Relaxed structures from a DFT study of a Si vacancy near the interface of SiO2 on the polar faces of 4H-SiC

They can include metastable forms and reference structures, such as a clean host or a free molecule. Learned potentials proposed many of the starting structures, and made any amorphous part.

A periodic cell (C91H8O63Si119, charge +1, net moment 1 μB), relaxed in r2SCAN:
281
Lattice="11.0972 0 0 -0.4268 11.089 0 -0.8096 0.6209 25.9901" pbc="T T T"
C 4.065 4.62 0.51
C 3.176 7.61 0.629
C 7.968 1.025 0.738
C 4.935 1.621 0.655
C 0.979 5.287 0.73
C 6.163 6.848 0.703
C 8.282 9.013 0.701
C 10.858 0.097 0.764
C 1.893 2.366 0.764
C 10.022 3.035 0.787
C 7.039 3.873 0.778
C 9.191 6.052 0.815
C 0.191 8.275 0.809
C 5.31 9.801 0.788
C 2.324 10.545 0.763
Si 3.631 2.884 1.237
Si 2.761 5.839 1.171
Si 6.602 2.158 1.346
Si 5.743 5.114 1.29
Si 7.86 7.307 1.347
Si 4.883 8.07 1.332
Si 1.904 8.804 1.346
Si 7.041 10.306 1.269
Si 1.466 0.645 1.381
Si 0.613 3.563 1.382
Si 8.746 4.301 1.384
Si -0.217 6.571 1.434
Si 9.989 9.485 1.376
Si 4.039 11.027 1.365
Si 9.641 1.348 1.494
C 2.759 5.828 3.133
C 6.601 2.133 3.238
C 3.626 2.882 3.172
C 5.736 5.095 3.198
C 7.884 7.303 3.236
C 4.886 8.055 3.223
C 1.916 8.79 3.242
C 7.041 10.294 3.197
C 1.476 0.652 3.268
C 9.61 1.37 3.334
C 0.628 3.593 3.266
C 8.745 4.339 3.261
C -0.211 6.557 3.292
C 10.008 9.506 3.265
C 4.041 11.017 3.251
Si 5.317 3.369 3.839
Si 2.349 4.113 3.825
Si 7.448 5.576 3.845
Si 4.457 6.325 3.823
Si 6.599 8.554 3.836
Si 6.177 0.41 3.862
Si 3.192 1.161 3.862
Si 0.218 1.88 3.921
Si 8.306 2.614 3.884
Si 10.455 4.828 3.887
Si 1.507 7.058 3.854
Si 9.591 7.788 3.884
Si 3.617 9.288 3.874
Si 0.628 10.01 3.885
Si 8.732 10.734 3.901
C 5.321 3.362 5.747
C 2.353 4.117 5.748
C 7.453 5.576 5.744
C 4.466 6.326 5.74
C 6.6 8.545 5.747
C 6.175 0.397 5.761
C 3.194 1.153 5.774
C 0.207 1.883 5.801
C 8.303 2.613 5.768
C 10.454 4.835 5.769
C 1.506 7.061 5.756
C 9.595 7.791 5.775
C 3.624 9.28 5.786
C 0.633 10.012 5.788
C 8.726 10.736 5.791
Si 5.743 5.092 6.346
Si 7.876 7.306 6.348
Si 1.487 0.655 6.409
Si 9.584 1.379 6.387
Si 6.593 2.117 6.372
Si 3.62 2.878 6.388
Si 0.648 3.617 6.383
Si 8.741 4.34 6.36
Si 2.773 5.839 6.395
Si -0.203 6.564 6.367
Si 4.905 8.039 6.385
Si 1.921 8.78 6.408
Si 10.018 9.517 6.401
Si 7.013 10.259 6.407
Si 4.048 11.006 6.408
C 8.745 4.337 8.24
C 5.744 5.078 8.249
C -0.194 6.573 8.247
C 7.89 7.309 8.242
C 1.479 0.665 8.303
C 9.575 1.377 8.264
C 6.585 2.103 8.257
C 3.62 2.876 8.293
C 0.653 3.625 8.267
C 2.779 5.853 8.312
C 4.926 8.02 8.323
C 1.929 8.784 8.311
C 10.016 9.522 8.29
C 6.998 10.254 8.316
C 4.043 10.994 8.317
Si 7.016 3.822 8.819
Si 9.193 6.085 8.81
Si 7.87 0.896 8.918
Si 4.886 1.637 8.944
Si 1.913 2.398 8.929
Si 10.05 3.09 8.851
Si 4.038 4.601 8.913
Si 1.07 5.346 8.917
Si 6.217 6.774 8.863
Si 0.208 8.292 8.909
Si 8.299 9.036 8.897
Si 2.327 10.522 8.934
Si -0.666 11.257 8.913
Si 3.232 7.579 8.985
Si 5.292 9.735 8.987
C 10.059 3.081 10.717
C 7.01 3.825 10.668
C 9.177 6.09 10.657
C 7.841 0.885 10.828
C 1.909 2.428 10.838
C 4.065 4.654 10.815
C 1.083 5.376 10.827
C 0.189 8.296 10.8
C 8.247 9.007 10.787
C 2.299 10.547 10.821
C -0.692 11.266 10.806
C 4.873 1.652 10.872
C 3.33 7.683 10.935
C 5.195 9.638 10.933
Si 8.751 4.33 11.105
Si 5.812 5.057 11.348
Si 7.901 7.252 11.345
Si 1.448 0.692 11.425
Si -0.249 6.569 11.407
Si 9.993 9.534 11.406
Si 9.563 1.409 11.465
Si 6.592 2.147 11.46
Si 3.601 2.916 11.509
Si 0.612 3.639 11.469
Si 2.804 5.907 11.481
Si 1.883 8.834 11.453
Si 6.953 10.231 11.456
Si 3.982 11.005 11.509
C 4.577 8.37 11.637
C 8.722 4.346 12.828
C 5.805 5.138 13.204
C 7.832 7.271 13.217
C 4.822 8.131 13.203
C 1.443 0.702 13.279
C -0.319 6.549 13.3
C 1.828 8.829 13.318
C 9.976 9.57 13.271
C 6.982 10.301 13.318
C 9.553 1.462 13.444
C 6.595 2.202 13.385
C 0.544 3.646 13.418
C 2.755 5.886 13.37
C 3.981 11.019 13.416
C 3.562 2.954 13.464
Si 7.616 5.449 13.788
Si 4.522 6.367 13.838
Si 9.546 7.827 13.823
Si 8.33 2.894 13.895
Si 5.325 3.454 13.939
Si 10.172 4.809 13.863
Si 1.384 7.101 13.913
Si 6.586 8.552 13.877
Si 0.574 10.073 13.909
Si 8.685 10.786 13.938
Si 6.134 0.452 13.973
Si 3.129 1.18 13.98
Si 0.194 1.896 14.009
Si 3.506 9.262 14.028
Si 2.221 4.224 14.057
C 8.685 4.435 15.153
H 1.212 7.165 15.358
O 9.414 7.916 15.445
O 5.513 3.74 15.549
O 4.825 6.284 15.464
O 6.878 8.55 15.517
O 6.047 0.449 15.582
O 2.92 1.066 15.607
O 3.339 8.967 15.643
O 0.629 10.246 15.553
O 8.656 10.5 15.561
O 0.395 1.693 15.666
O 1.953 4.518 15.665
Si 8.368 8.986 16.104
Si 1.496 0.581 16.245
H 8.652 4.487 16.238
Si 5.188 5.041 16.471
H 10.379 1.787 17.125
Si 2.38 5.189 17.092
O 2.409 6.805 17.071
Si 3.072 8.288 17.115
Si 6.21 0.739 17.152
O 7.422 1.791 17.32
O 3.884 4.67 17.345
O 6.271 5.386 17.612
O 4.857 1.419 17.742
O 8.654 8.929 17.663
O 1.62 0.461 17.841
O 4.53 8.186 17.79
O 6.087 10.389 17.845
O 9.982 1.525 17.966
O 2.099 9.169 18.058
O 1.51 4.635 18.333
Si 8.576 2.162 18.395
O 8.703 3.785 18.504
O 8.932 6.487 18.693
Si 5.561 9.076 18.65
Si 8.353 7.984 18.938
Si 1.469 10.37 18.951
Si 4.552 2.236 19.116
O 6.743 8.066 19.09
O 2.996 2.648 19.238
Si 5.872 5.073 19.203
O 5.504 3.505 19.292
Si 8.685 5.083 19.479
Si 1.886 3.737 19.648
O 0.059 10.03 19.648
H 4.802 5.934 19.694
O 8.128 1.468 19.788
O 4.823 9.607 19.966
O 7.202 5.244 20.111
O 0.527 3.029 20.176
O 9.041 8.607 20.243
O 2.49 10.729 20.175
O 4.958 1.221 20.3
O 9.779 4.873 20.642
Si 4.045 10.819 20.674
Si 10.081 9.701 20.81
O 2.444 4.666 20.883
Si 8.662 1.177 21.282
Si -0.518 3.615 21.285
O 9.24 10.992 21.304
O 9.533 2.478 21.721
O 1.058 6.711 21.753
O -0.248 9.026 22.067
O 7.353 0.947 22.228
Si 1.655 5.26 22.177
O 4.514 10.702 22.22
O 0.409 4.232 22.486
Si 0.192 7.644 22.755
Si 5.627 11.529 23.078
O 9.972 6.791 23.205
O 2.531 5.518 23.515
O 5.234 1.567 23.864
O 1.138 7.926 24.048
O 8.843 4.451 24.106
O 4.094 3.69 24.227
O 9.781 2.021 24.318
O 5.086 5.973 24.32
O 3.941 8.165 24.272
O 6.686 8.228 24.285
O 2.407 10.109 24.344
O 8.713 10.365 24.335
O 6.16 10.632 24.3
O 0.007 11.214 24.339
O 2.622 1.572 24.375
Si 9.602 5.869 24.473
Si 3.678 5.169 24.609
Si 4.073 2.196 24.76
Si 5.327 7.498 24.821
Si 2.446 8.55 24.765
Si 7.32 9.657 24.833
Si 1.507 11.304 24.908
Si 9.64 11.612 24.886
Si 8.811 3.109 25.046
O 7.463 2.12 25.331
O -0.082 5.652 25.289
O 8.565 6.758 25.359
H 1.003 2.996 25.659
H 6.259 4.481 25.673
H -0.634 8.85 25.703
H 4.467 10.434 25.685

A periodic cell (C91H8O63Si119, charge +1, net moment 1 μB), relaxed in r2SCAN:
281
Lattice="11.0972 0 0 -0.4268 11.089 0 -0.8096 0.6209 25.9901" pbc="T T T"
C 4.059 4.633 0.492
C 4.928 1.633 0.634
C 3.17 7.624 0.614
C 10.849 0.109 0.747
C 7.96 1.039 0.717
C 1.883 2.381 0.743
C 0.968 5.297 0.708
C 6.158 6.86 0.686
C 8.276 9.024 0.688
C 2.315 10.559 0.742
C 10.01 3.048 0.769
C 7.03 3.886 0.762
C 9.183 6.062 0.796
C 0.183 8.287 0.787
C 5.301 9.814 0.768
Si 3.622 2.898 1.217
Si 2.753 5.854 1.153
Si 6.59 2.173 1.331
Si 5.735 5.129 1.278
Si 7.851 7.322 1.337
Si 4.876 8.084 1.315
Si 1.895 8.818 1.326
Si 7.03 10.32 1.252
Si 4.03 11.042 1.345
Si 1.456 0.66 1.361
Si 0.6 3.576 1.367
Si 8.734 4.313 1.374
Si -0.227 6.587 1.421
Si 9.98 9.499 1.36
Si 9.631 1.363 1.479
C 3.618 2.895 3.148
C 2.749 5.84 3.112
C 1.466 0.667 3.244
C 6.594 2.147 3.22
C 0.616 3.606 3.248
C 8.735 4.353 3.249
C 5.728 5.107 3.181
C 7.877 7.315 3.22
C 4.878 8.069 3.201
C 1.904 8.803 3.218
C 10 9.519 3.243
C 7.034 10.309 3.176
C 4.034 11.033 3.227
C 9.601 1.385 3.317
C -0.222 6.568 3.273
Si 6.169 0.426 3.846
Si 3.182 1.177 3.841
Si 5.307 3.383 3.826
Si 2.338 4.122 3.805
Si 7.437 5.591 3.84
Si 4.447 6.339 3.807
Si 1.496 7.071 3.837
Si 6.59 8.569 3.82
Si 3.606 9.304 3.849
Si 0.208 1.893 3.907
Si 8.296 2.63 3.877
Si 10.443 4.841 3.879
Si 9.582 7.804 3.874
Si 0.617 10.026 3.864
Si 8.725 10.749 3.883
C 6.17 0.413 5.742
C 3.181 1.17 5.745
C 5.312 3.373 5.729
C 2.342 4.119 5.72
C 7.443 5.593 5.733
C 4.454 6.339 5.715
C 1.494 7.071 5.734
C 6.591 8.562 5.723
C 3.609 9.3 5.747
C 0.199 1.895 5.785
C 8.296 2.629 5.762
C 10.443 4.848 5.761
C 9.589 7.806 5.757
C 0.62 10.03 5.76
C 8.726 10.753 5.767
Si 5.729 5.102 6.342
Si 7.87 7.325 6.346
Si 1.481 0.666 6.394
Si 9.579 1.394 6.38
Si 6.586 2.133 6.37
Si 3.612 2.887 6.376
Si 0.639 3.626 6.374
Si 8.728 4.359 6.366
Si 2.762 5.836 6.365
Si -0.214 6.576 6.365
Si 4.888 8.063 6.357
Si 1.905 8.798 6.373
Si 10.013 9.53 6.391
Si 7.019 10.275 6.382
Si 4.035 11.024 6.375
C 8.729 4.359 8.248
C 5.724 5.1 8.222
C -0.21 6.583 8.245
C 7.871 7.335 8.22
C 1.478 0.671 8.287
C 9.575 1.392 8.257
C 6.58 2.122 8.258
C 3.612 2.882 8.279
C 0.643 3.628 8.256
C 2.76 5.833 8.259
C 4.89 8.06 8.274
C 1.905 8.803 8.259
C 10.012 9.536 8.28
C 7.019 10.278 8.273
C 4.028 11.021 8.27
Si 6.992 3.854 8.836
Si 9.164 6.117 8.829
Si 7.875 0.912 8.918
Si 4.882 1.646 8.938
Si 1.909 2.4 8.924
Si 10.038 3.107 8.854
Si 4.035 4.605 8.91
Si 1.057 5.346 8.91
Si 6.178 6.815 8.863
Si 3.182 7.563 8.891
Si 0.203 8.303 8.901
Si 8.298 9.045 8.902
Si 5.311 9.79 8.907
Si 2.332 10.522 8.912
Si -0.663 11.267 8.909
C 10.049 3.098 10.719
C 6.986 3.833 10.691
C 9.168 6.124 10.682
C 6.317 6.677 10.708
C 3.018 7.52 10.738
C 7.882 0.92 10.834
C 1.903 2.412 10.832
C 4.037 4.6 10.822
C 1.053 5.34 10.823
C 0.192 8.304 10.797
C 8.298 9.049 10.804
C 5.343 9.971 10.766
C 2.317 10.533 10.806
C -0.671 11.28 10.802
C 4.874 1.649 10.871
Si 8.726 4.362 11.115
Si 1.464 0.683 11.422
Si 5.754 5.073 11.421
Si -0.249 6.57 11.413
Si 7.888 7.323 11.434
Si 1.899 8.821 11.445
Si 10.014 9.553 11.411
Si 9.587 1.431 11.469
Si 6.599 2.151 11.467
Si 3.59 2.9 11.514
Si 0.6 3.625 11.47
Si 2.777 5.836 11.475
Si 7.03 10.268 11.484
Si 3.991 10.993 11.516
C 8.738 4.346 12.84
C 1.476 0.686 13.277
C 5.816 5.083 13.294
C -0.277 6.54 13.312
C 7.905 7.282 13.327
C 1.887 8.805 13.316
C 10.02 9.566 13.276
C 9.588 1.461 13.443
C 6.62 2.176 13.394
C 0.567 3.633 13.421
C 2.793 5.865 13.37
C 7.028 10.281 13.368
C 4.013 10.989 13.426
C 3.581 2.927 13.472
Si 7.637 5.444 13.827
C 4.934 8.078 13.792
Si 8.356 2.884 13.9
Si 10.198 4.799 13.869
Si 1.431 7.078 13.916
Si 9.614 7.825 13.879
Si 0.618 10.056 13.906
Si 6.167 0.432 13.993
Si 3.158 1.159 13.985
Si 0.228 1.883 14.015
Si 5.347 3.406 13.986
Si 4.55 6.281 13.975
Si 8.743 10.79 13.959
Si 2.247 4.202 14.062
Si 6.701 8.546 14.066
Si 3.531 9.254 14.116
C 8.72 4.41 15.166
H 1.279 7.139 15.364
O 9.604 7.973 15.508
O 0.659 10.228 15.549
O 6.048 0.442 15.605
O 2.954 1.038 15.613
O 5.515 3.582 15.618
O 4.758 6.09 15.6
O 8.787 10.548 15.591
O 0.436 1.674 15.673
O 1.992 4.486 15.674
O 7.075 8.587 15.682
O 3.232 9.005 15.727
Si 8.573 9.041 16.189
Si 1.531 0.553 16.25
H 8.7 4.449 16.252
Si 5.174 4.852 16.568
H 10.404 1.777 17.114
Si 2.394 5.116 17.127
O 2.449 6.733 17.128
Si 6.218 0.769 17.169
Si 3.05 8.245 17.169
O 7.453 1.8 17.317
O 3.861 4.512 17.445
O 6.267 5.235 17.685
O 4.887 1.488 17.766
O 4.537 8.194 17.786
O 8.84 8.991 17.754
O 1.235 11.492 17.846
O 6.075 10.427 17.886
O 10.015 1.537 17.967
O 2.053 9.069 18.139
O 1.481 4.558 18.34
Si 8.606 2.166 18.394
O 8.728 3.788 18.523
Si 5.58 9.076 18.639
O 8.957 6.497 18.709
Si 8.41 8.005 18.963
O 6.796 8.084 19.017
Si 1.462 10.323 18.979
Si 4.548 2.216 19.181
O 2.98 2.583 19.313
Si 5.882 5.034 19.291
O 5.469 3.487 19.482
Si 8.708 5.09 19.492
Si 1.869 3.689 19.671
H 4.84 5.952 19.742
O 0.038 10.047 19.675
O 8.149 1.463 19.78
O 4.848 9.539 19.99
O 0.515 2.986 20.22
O 7.237 5.239 20.153
O 2.496 10.662 20.2
O 4.97 1.144 20.305
O 9.034 8.594 20.319
O 9.81 4.884 20.648
Si 4.054 10.748 20.685
Si 10.074 9.712 20.845
O 2.421 4.655 20.882
Si 8.652 1.184 21.285
Si -0.527 3.612 21.306
O 9.236 11.005 21.336
O 9.496 2.498 21.738
O 1.048 6.714 21.75
O -0.232 9.05 22.096
O 7.335 0.944 22.216
Si 1.641 5.26 22.174
O 4.518 10.65 22.236
O 0.399 4.234 22.508
Si 0.19 7.65 22.754
Si 5.615 11.519 23.067
O 9.959 6.806 23.194
O 2.526 5.525 23.506
O 5.213 1.564 23.834
O 8.826 4.463 24.089
O 1.136 7.917 24.051
O 4.102 3.702 24.212
O 9.765 2.032 24.308
O 5.084 5.987 24.303
O 3.937 8.18 24.259
O 6.682 8.242 24.268
O 2.391 10.117 24.323
O 8.71 10.371 24.322
O 6.16 10.654 24.309
O -0.003 11.232 24.32
O 2.61 1.588 24.357
Si 9.586 5.879 24.453
Si 3.677 5.179 24.591
Si 4.065 2.206 24.737
Si 5.322 7.511 24.803
Si 2.441 8.561 24.751
Si 7.316 9.668 24.821
Si 1.497 11.318 24.886
Si 9.631 11.623 24.869
Si 8.795 3.122 25.028
O 7.442 2.139 25.314
O -0.1 5.668 25.276
O 8.55 6.766 25.346
H 0.991 3.014 25.638
H 6.252 4.495 25.657
H -0.645 8.86 25.682
H 4.46 10.446 25.665

A periodic cell (C91H8O63Si119, charge -1, net moment 1 μB), relaxed in r2SCAN:
281
Lattice="11.0972 0 0 -0.4268 11.089 0 -0.8096 0.6209 25.9901" pbc="T T T"
C 4.06 4.633 0.496
C 4.931 1.632 0.637
C 3.17 7.623 0.618
C 7.96 1.038 0.725
C 1.884 2.38 0.747
C 0.971 5.298 0.718
C 6.157 6.86 0.69
C 8.274 9.024 0.691
C 2.316 10.557 0.747
C 10.849 0.109 0.752
C 10.012 3.049 0.773
C 7.032 3.887 0.766
C 9.182 6.063 0.805
C 0.182 8.286 0.791
C 5.302 9.813 0.771
Si 3.624 2.895 1.226
Si 2.753 5.85 1.164
Si 6.595 2.172 1.339
Si 5.738 5.127 1.287
Si 7.853 7.318 1.344
Si 4.877 8.083 1.325
Si 1.894 8.815 1.335
Si 7.032 10.318 1.262
Si 1.458 0.659 1.37
Si 0.604 3.576 1.375
Si 8.737 4.314 1.383
Si -0.226 6.582 1.426
Si 9.982 9.496 1.368
Si 4.033 11.04 1.354
Si 9.632 1.362 1.486
C 3.62 2.895 3.15
C 2.75 5.84 3.115
C 1.467 0.667 3.247
C 6.595 2.148 3.224
C 5.729 5.108 3.184
C 7.876 7.316 3.224
C 4.878 8.069 3.205
C 1.904 8.803 3.22
C 10 9.518 3.245
C 7.034 10.309 3.18
C 4.034 11.033 3.23
C 9.601 1.386 3.318
C 0.618 3.606 3.251
C 8.736 4.353 3.253
C -0.222 6.568 3.277
Si 3.183 1.176 3.849
Si 5.309 3.382 3.836
Si 2.34 4.122 3.815
Si 7.439 5.591 3.849
Si 4.449 6.338 3.817
Si 1.496 7.069 3.845
Si 6.591 8.568 3.83
Si 6.171 0.426 3.855
Si 0.209 1.893 3.915
Si 8.298 2.63 3.886
Si 10.445 4.841 3.887
Si 9.584 7.802 3.881
Si 3.607 9.303 3.858
Si 0.618 10.025 3.872
Si 8.727 10.749 3.891
C 6.171 0.414 5.743
C 3.182 1.172 5.747
C 5.313 3.375 5.731
C 2.343 4.12 5.721
C 7.443 5.593 5.736
C 4.455 6.34 5.717
C 1.495 7.071 5.736
C 6.591 8.563 5.726
C 3.609 9.3 5.749
C 0.2 1.896 5.786
C 8.297 2.63 5.764
C 10.443 4.848 5.763
C 9.589 7.807 5.758
C 0.62 10.03 5.761
C 8.727 10.754 5.767
Si 1.481 0.668 6.403
Si 9.579 1.394 6.388
Si 6.586 2.134 6.38
Si 3.613 2.89 6.386
Si 0.64 3.627 6.382
Si 8.728 4.36 6.376
Si 5.73 5.104 6.355
Si 2.763 5.838 6.376
Si -0.214 6.578 6.374
Si 7.87 7.327 6.358
Si 4.886 8.063 6.371
Si 1.906 8.8 6.383
Si 10.012 9.531 6.399
Si 7.02 10.276 6.39
Si 4.035 11.025 6.384
C 8.731 4.36 8.249
C 5.726 5.104 8.226
C -0.208 6.584 8.246
C 7.871 7.336 8.222
C 1.48 0.671 8.289
C 9.577 1.393 8.257
C 6.582 2.124 8.259
C 3.615 2.885 8.282
C 0.645 3.629 8.256
C 2.762 5.835 8.261
C 4.89 8.061 8.273
C 1.905 8.804 8.26
C 10.013 9.537 8.28
C 7.022 10.278 8.27
C 4.03 11.022 8.268
Si 6.99 3.858 8.847
Si 9.164 6.12 8.838
Si 7.874 0.912 8.924
Si 4.882 1.647 8.945
Si 1.911 2.402 8.929
Si 10.039 3.109 8.858
Si 4.037 4.611 8.92
Si 1.059 5.348 8.918
Si 6.176 6.823 8.882
Si 3.182 7.565 8.906
Si 0.203 8.305 8.909
Si 8.295 9.045 8.909
Si 5.312 9.79 8.912
Si 2.334 10.521 8.918
Si -0.663 11.268 8.914
C 10.052 3.099 10.716
C 6.986 3.836 10.696
C 9.177 6.125 10.685
C 6.313 6.694 10.712
C 3.005 7.519 10.742
C 7.888 0.92 10.834
C 1.907 2.411 10.833
C 4.041 4.608 10.827
C 1.055 5.336 10.824
C 0.188 8.306 10.797
C 8.298 9.047 10.804
C 5.353 9.975 10.751
C 2.322 10.529 10.807
C -0.666 11.279 10.803
C 4.875 1.653 10.872
Si 8.73 4.361 11.113
Si 1.472 0.679 11.421
Si 5.764 5.092 11.422
Si -0.245 6.565 11.409
Si 7.884 7.313 11.428
Si 1.903 8.812 11.447
Si 10.011 9.548 11.409
Si 9.59 1.43 11.463
Si 6.607 2.153 11.459
Si 3.6 2.905 11.509
Si 0.604 3.624 11.466
Si 2.78 5.845 11.479
Si 7.026 10.265 11.476
Si 4.008 10.987 11.509
C 8.74 4.346 12.837
C 1.478 0.681 13.279
C 5.816 5.085 13.3
C -0.278 6.539 13.31
C 7.905 7.279 13.322
C 1.884 8.802 13.316
C 10.018 9.565 13.274
C 9.59 1.459 13.439
C 6.622 2.175 13.388
C 0.57 3.63 13.42
C 2.79 5.863 13.37
C 7.027 10.281 13.36
C 4.016 10.984 13.42
C 3.584 2.924 13.469
C 4.927 8.072 13.673
Si 7.636 5.447 13.815
Si 8.357 2.883 13.889
Si 10.199 4.799 13.861
Si 1.433 7.076 13.906
Si 9.603 7.82 13.867
Si 0.621 10.044 13.9
Si 8.733 10.784 13.945
Si 6.167 0.425 13.973
Si 3.168 1.15 13.974
Si 0.229 1.88 14.005
Si 5.351 3.411 13.973
Si 2.256 4.207 14.05
Si 4.565 6.34 13.958
Si 6.633 8.524 14.022
Si 3.579 9.2 14.079
C 8.725 4.406 15.16
H 1.273 7.131 15.356
O 9.6 7.971 15.501
O 0.648 10.226 15.548
O 6.053 0.452 15.595
O 2.955 1.041 15.609
O 5.514 3.554 15.617
O 4.73 6.057 15.596
O 8.78 10.55 15.584
O 0.431 1.671 15.673
O 2.001 4.471 15.675
O 7.06 8.585 15.655
O 3.202 9.022 15.716
Si 1.533 0.548 16.232
H 8.708 4.444 16.247
Si 8.549 9.035 16.154
Si 5.166 4.834 16.546
H 10.39 1.74 17.079
Si 2.407 5.112 17.113
O 2.454 6.728 17.137
Si 3.045 8.249 17.132
Si 6.211 0.774 17.15
O 7.442 1.807 17.327
O 3.866 4.496 17.458
O 6.264 5.213 17.674
O 8.823 8.99 17.729
O 4.882 1.492 17.763
O 4.528 8.2 17.776
O 1.239 11.487 17.836
O 6.065 10.44 17.889
O 10.016 1.545 17.952
O 2.052 9.053 18.142
O 1.489 4.562 18.337
Si 8.607 2.166 18.384
O 8.73 3.786 18.537
Si 5.572 9.078 18.618
O 8.952 6.499 18.711
Si 8.401 8.012 18.936
O 6.788 8.086 19.01
Si 1.467 10.316 18.96
Si 4.543 2.217 19.175
O 2.974 2.576 19.326
Si 5.871 5.031 19.27
O 5.46 3.487 19.499
Si 8.695 5.095 19.491
Si 1.868 3.694 19.662
H 4.833 5.952 19.723
O 0.045 10.051 19.674
O 8.163 1.46 19.777
O 4.853 9.535 19.985
O 7.221 5.243 20.144
O 0.508 3 20.213
O 2.498 10.658 20.19
O 4.97 1.142 20.299
O 9.029 8.602 20.296
O 9.791 4.89 20.658
Si 4.056 10.745 20.673
Si 10.074 9.709 20.831
O 2.42 4.652 20.884
Si 8.657 1.181 21.282
Si -0.534 3.618 21.303
O 9.24 11.002 21.338
O 9.5 2.496 21.739
O 1.048 6.71 21.754
O -0.241 9.038 22.086
O 7.336 0.944 22.21
Si 1.642 5.256 22.176
O 4.519 10.65 22.228
O 0.396 4.234 22.506
Si 0.188 7.646 22.757
Si 5.614 11.52 23.063
O 9.96 6.801 23.199
O 2.527 5.518 23.508
O 5.209 1.565 23.827
O 1.137 7.92 24.047
O 8.831 4.46 24.091
O 4.103 3.7 24.215
O 9.768 2.032 24.312
O 5.079 5.989 24.302
O 3.933 8.179 24.261
O 6.674 8.247 24.269
O 2.387 10.116 24.326
O 8.707 10.375 24.325
O 6.161 10.656 24.303
O -0.002 11.234 24.324
O 2.614 1.585 24.36
Si 9.588 5.877 24.465
Si 3.676 5.177 24.602
Si 4.069 2.205 24.745
Si 5.319 7.512 24.814
Si 2.44 8.561 24.762
Si 7.314 9.67 24.83
Si 1.497 11.318 24.897
Si 9.632 11.624 24.88
Si 8.798 3.122 25.038
O 7.444 2.141 25.315
O -0.095 5.664 25.276
O 8.544 6.761 25.345
H 0.992 3.013 25.642
H 6.255 4.496 25.662
H -0.646 8.86 25.686
H 4.461 10.446 25.669
